Relaxed structures: Pb(111) on YVO4(100) (zircon structure)

The metal film is strained to fit the substrate, and the learned potential PET-MAD placed it. DFT then relaxed the substrate's upper half and the film's two nearest planes, with the rest of the film rigid.

The strained film alone (52 Pb atoms), relaxed in r2SCAN+rVV10:
52
Lattice="6.2718 7.1046 0 -12.5436 7.1046 0 0 0 32.12" pbc="T T F"
Pb -1.929 6.562 17.748
Pb -3.374 3.29 17.775
Pb 0.004 3.837 17.763
Pb 3.381 4.387 17.764
Pb -8.685 5.475 17.762
Pb -5.309 6.015 17.773
Pb 1.444 7.109 17.778
Pb 4.824 7.655 17.762
Pb -10.62 8.202 17.771
Pb -7.245 8.75 17.765
Pb -3.864 9.29 17.773
Pb -0.488 9.843 17.767
Pb -5.787 12.028 17.76
Pb 0.032 1.845 20.527
Pb -5.276 4.03 20.534
Pb -1.901 4.575 20.534
Pb 1.478 5.122 20.534
Pb 4.854 5.671 20.531
Pb -10.582 6.216 20.53
Pb -7.204 6.765 20.528
Pb -3.828 7.311 20.533
Pb -0.452 7.854 20.527
Pb 2.927 8.404 20.536
Pb -9.134 9.495 20.527
Pb -5.757 10.046 20.528
Pb -2.379 10.588 20.525
Pb -1.892 2.571 23.531
Pb 1.485 3.117 23.531
Pb -7.199 4.757 23.531
Pb -3.821 5.303 23.531
Pb -0.444 5.85 23.531
Pb 2.933 6.396 23.531
Pb -9.128 7.489 23.531
Pb -5.751 8.036 23.531
Pb -2.374 8.582 23.531
Pb 1.003 9.129 23.531
Pb -7.681 10.768 23.531
Pb -4.304 11.315 23.531
Pb -6.234 14.047 23.531
Pb -3.661 3.299 26.391
Pb -0.283 3.846 26.391
Pb 3.094 4.392 26.391
Pb -8.967 5.485 26.391
Pb -5.59 6.032 26.391
Pb -2.213 6.578 26.391
Pb 1.164 7.125 26.391
Pb 4.541 7.671 26.391
Pb -10.897 8.218 26.391
Pb -7.52 8.764 26.391
Pb -4.143 9.311 26.391
Pb -0.766 9.857 26.391
Pb -6.073 12.043 26.391

The substrate's slab alone (72 O, 18 V and 18 Y atoms), relaxed in r2SCAN+rVV10:
108
Lattice="6.2718 7.1046 0 -12.5436 7.1046 0 0 0 32.12" pbc="T T F"
O -2.737 3.553 5.5
O -8.239 7.109 5.5
O -1.967 7.109 5.5
O 4.305 7.109 5.5
O -9.009 10.658 5.5
O -2.737 10.658 5.5
O -0.437 2.253 6.631
O -6.71 4.854 6.629
O -0.438 4.854 6.629
O -4.264 5.805 6.63
O 2.008 5.805 6.63
O -10.537 8.405 6.636
O -4.265 8.405 6.636
O 2.007 8.405 6.636
O -6.709 9.358 6.631
O -0.437 9.358 6.631
O -6.71 11.959 6.629
O -4.264 12.909 6.63
V -1.582 3.554 6.689
V -9.393 7.105 6.69
V -3.121 7.105 6.69
V 3.151 7.105 6.69
V -7.853 10.659 6.689
V -1.582 10.659 6.689
Y -4.665 3.552 6.821
Y 1.607 3.552 6.821
Y -6.311 7.105 6.82
Y -0.039 7.105 6.82
Y 6.233 7.105 6.82
Y -4.665 10.657 6.821
O -2.638 3.553 8.068
O -8.335 7.101 8.069
O -2.063 7.101 8.069
O 4.208 7.101 8.069
O -8.91 10.658 8.068
O -2.638 10.658 8.068
O -5.176 3.552 9.008
O 1.096 3.552 9.008
O -12.072 7.104 9.008
O -5.8 7.104 9.008
O 0.472 7.104 9.008
O -5.176 10.657 9.008
O -1.09 2.241 10.316
V -6.272 3.552 10.316
Y -3.136 3.552 10.316
V 0 3.552 10.316
Y 3.136 3.552 10.316
O -7.362 4.863 10.316
O -1.09 4.863 10.316
O -9.886 5.794 10.316
O -3.614 5.794 10.316
O 2.658 5.794 10.316
V -10.976 7.105 10.316
Y -7.84 7.105 10.316
V -4.704 7.105 10.316
Y -1.568 7.105 10.316
V 1.568 7.105 10.316
Y 4.704 7.105 10.316
O -9.886 8.416 10.316
O -3.614 8.416 10.316
O 2.658 8.416 10.316
O -7.362 9.346 10.316
O -1.09 9.346 10.316
V -6.272 10.657 10.316
Y -3.136 10.657 10.316
O -7.362 11.968 10.316
O -5.174 3.552 11.625
O 1.098 3.552 11.625
O -12.075 7.105 11.624
O -5.803 7.105 11.624
O 0.469 7.105 11.624
O -5.174 10.656 11.625
O -2.637 3.554 12.564
O -8.339 7.101 12.563
O -2.067 7.101 12.563
O 4.204 7.101 12.563
O -8.909 10.658 12.564
O -2.637 10.658 12.564
Y -4.667 3.552 13.813
Y 1.605 3.552 13.813
Y -6.313 7.104 13.813
Y -0.041 7.104 13.813
Y 6.231 7.104 13.813
Y -4.667 10.656 13.813
V -1.584 3.553 13.945
V -9.395 7.104 13.942
V -3.123 7.104 13.942
V 3.149 7.104 13.942
V -7.856 10.657 13.945
V -1.584 10.657 13.945
O -0.441 2.252 14.004
O -6.714 4.854 14.004
O -0.442 4.854 14.004
O -4.267 5.805 14.001
O 2.005 5.805 14.001
O -10.539 8.405 13.994
O -4.267 8.405 13.994
O 2.005 8.405 13.994
O -6.712 9.357 14.004
O -0.441 9.357 14.004
O -6.714 11.958 14.004
O -4.267 12.91 14.001
O -2.743 3.551 15.131
O -8.241 7.107 15.132
O -1.969 7.107 15.132
O 4.303 7.107 15.132
O -9.015 10.655 15.131
O -2.743 10.655 15.131

The strained film alone (52 Pb atoms), relaxed in r2SCAN+rVV10:
52
Lattice="6.2718 7.1046 0 -12.5436 7.1046 0 0 0 32.12" pbc="T T F"
Pb -3.117 3.288 17.297
Pb 0.26 3.835 17.297
Pb 3.637 4.381 17.297
Pb -8.424 5.474 17.297
Pb -5.047 6.021 17.297
Pb -1.67 6.567 17.297
Pb 1.707 7.114 17.297
Pb 5.084 7.66 17.297
Pb -10.354 8.207 17.297
Pb -6.977 8.753 17.297
Pb -3.6 9.3 17.297
Pb -0.223 9.846 17.297
Pb -5.529 12.033 17.297
Pb 0.28 1.866 20.07
Pb -5.027 4.052 20.07
Pb -1.65 4.599 20.07
Pb 1.727 5.145 20.07
Pb -10.334 6.238 20.07
Pb -6.957 6.785 20.07
Pb -3.58 7.331 20.07
Pb -0.203 7.878 20.07
Pb 3.174 8.424 20.07
Pb -8.887 9.517 20.07
Pb -5.51 10.064 20.07
Pb -2.132 10.61 20.07
Pb -7.439 12.796 20.07
Pb -1.707 2.577 23.091
Pb 1.67 3.123 23.091
Pb -7.014 4.763 23.091
Pb -3.637 5.309 23.091
Pb -0.26 5.856 23.091
Pb 3.118 6.402 23.091
Pb -8.944 7.495 23.091
Pb -5.566 8.042 23.091
Pb -2.189 8.588 23.091
Pb 1.188 9.135 23.091
Pb -7.496 10.774 23.091
Pb -4.119 11.321 23.091
Pb -6.049 14.053 23.091
Pb -3.476 3.305 25.952
Pb -0.099 3.852 25.952
Pb 3.278 4.398 25.952
Pb -8.783 5.491 25.952
Pb -5.406 6.038 25.952
Pb -2.029 6.584 25.952
Pb 1.349 7.131 25.952
Pb 4.726 7.677 25.952
Pb -10.713 8.224 25.952
Pb -7.335 8.77 25.952
Pb -3.958 9.317 25.952
Pb -0.581 9.863 25.952
Pb -5.888 12.049 25.952
